Relaxed surfaces of InK3As2 (Ibam)

Miller indices refer to the conventional cell with roughly a = 14.8 Å, b = 7.8 Å, c = 7.0 Å. A slab's termination, or an adsorbate's site, needn't be the most stable one. Unless it was free, the lattice is the bulk crystal's, which may come from another functional.

A (100) slab (8 As, 4 In and 12 K atoms), relaxed in r2SCAN+rVV10:
24
Lattice="6.9156 0 0 0 7.7431 0 0 0 28.2789" pbc="T T F"
K 3.458 2.32 7.802
K 0 5.423 7.802
As 0 2.374 8.952
As 3.458 5.369 8.952
In 1.729 3.872 10.447
In 5.187 3.872 10.447
K 1.729 0 10.455
K 5.187 0 10.455
As 3.458 2.369 11.925
As 0 5.374 11.925
K 0 2.285 13.118
K 3.458 5.458 13.118
K 3.458 1.587 15.161
K 0 6.156 15.161
As 0 1.503 16.354
As 3.458 6.241 16.354
In 1.729 0 17.832
In 5.187 0 17.832
K 1.729 3.872 17.824
K 5.187 3.872 17.824
As 3.458 1.498 19.327
As 0 6.245 19.327
K 0 1.551 20.476
K 3.458 6.192 20.476

A (211) slab (12 As, 6 In and 18 K atoms), relaxed in r2SCAN+rVV10:
36
Lattice="9.0229 0 0 0.6722 10.36 0 0 0 28.8121" pbc="T T F"
K 7.46 1.479 8.072
K 1.195 4.007 8.934
K 4.483 8.894 8.875
In 1.002 8.899 9.552
As 1.541 0.883 9.791
As 2.328 6.789 10.058
As 7.499 9.448 10.127
As 7.118 3.52 10.616
K 8.309 6.372 11.082
In 8.259 1.197 11.252
K 4.611 1.562 11.42
K 4.787 5.968 11.933
K 2.142 9.081 12.734
K 1.428 3.682 12.877
In 7.012 3.582 13.348
K 7.315 8.786 13.359
As 8.326 1.249 13.92
As 4.528 3.761 14.396
As 8.218 5.816 14.416
As 4.419 8.328 14.892
K 5.43 0.791 15.453
In 5.733 5.995 15.464
K 2.294 5.895 15.935
K 1.58 0.496 16.078
K 7.958 3.609 16.879
K 8.135 8.014 17.392
In 4.486 8.38 17.56
K 4.436 3.205 17.73
As 5.627 6.057 18.196
As 5.246 0.129 18.685
As 1.394 2.788 18.754
As 2.181 8.693 19.021
In 2.721 0.678 19.26
K 8.262 0.683 19.937
K 2.527 5.57 19.878
K 5.286 8.097 20.74

A (411) slab (16 As, 8 In and 24 K atoms), relaxed in r2SCAN+rVV10:
48
Lattice="10.3818 0 0 4.0225 12.684 0 0 0 30.1393" pbc="T T F"
K 3.354 3.159 8.049
K 10.92 5.465 9.651
As 5.715 2.225 9.989
In 6.029 4.832 10.155
As 1.245 1.965 10.274
K 5.656 8.317 10.708
K 7.617 12.318 10.678
As 3.585 5.722 10.783
K 13.067 12.026 10.85
As 8.044 6.142 11
K 8.727 2.956 11.129
In 3.456 3.06 11.35
In 1.145 0.989 12.82
As 5.118 10.937 12.829
K 6.355 1.154 13.026
K 2.644 8.132 13.197
As 10.923 10.618 13.294
K 5.738 4.901 13.479
K 11.276 4.417 13.567
K 8.738 7.877 13.6
As 3.363 2.171 13.876
As 9.299 1.626 14.221
In 13.249 11.583 14.329
K 8.038 11.697 14.445
K 5.783 9.476 15.694
In 10.953 9.59 15.81
As 10.881 6.863 15.918
As 6.435 6.318 16.264
K 1.059 0.612 16.539
K 8.903 4.072 16.572
K 4.059 3.588 16.661
As 13.279 10.555 16.845
K 7.154 0.357 16.943
K 3.442 7.335 17.113
In 8.653 7.5 17.32
As 8.703 10.236 17.31
In 6.342 5.429 18.789
K 11.452 5.533 19.01
As 1.753 2.347 19.139
K 11.135 9.147 19.289
K 4.142 0.172 19.431
As 6.213 2.767 19.356
K 6.203 8.855 19.462
As 8.553 6.524 19.865
In 3.768 3.657 19.985
As 4.083 6.264 20.15
K 9.259 3.024 20.488
K 6.444 5.331 22.091

A (110) slab (8 As, 4 In and 12 K atoms), relaxed in r2SCAN+rVV10:
24
Lattice="6.9156 0 0 3.4578 8.334 0 0 0 29.2738" pbc="T T F"
K 5.476 6.099 8.053
K 6.787 1.017 8.554
As 3.457 0.383 9.148
As 3.458 6.297 10.507
K 3.483 3.025 11.088
K 7.098 5.172 11.22
In 8.613 8.248 11.214
In 5.214 8.251 11.2
As 6.904 1.938 11.757
As 6.92 7.714 13.265
K 3.488 6.638 13.79
K 1.717 1.799 14.63
K 5.198 1.798 14.644
K 6.885 5.293 15.483
As 3.454 4.217 16.009
As 6.927 1.659 17.517
In 1.76 3.683 18.06
In 5.16 3.68 18.074
K 3.275 6.759 18.054
K 3.432 0.572 18.186
As 6.915 5.635 18.766
As 3.459 3.214 20.126
K 7.044 2.58 20.72
K 4.897 5.832 21.221
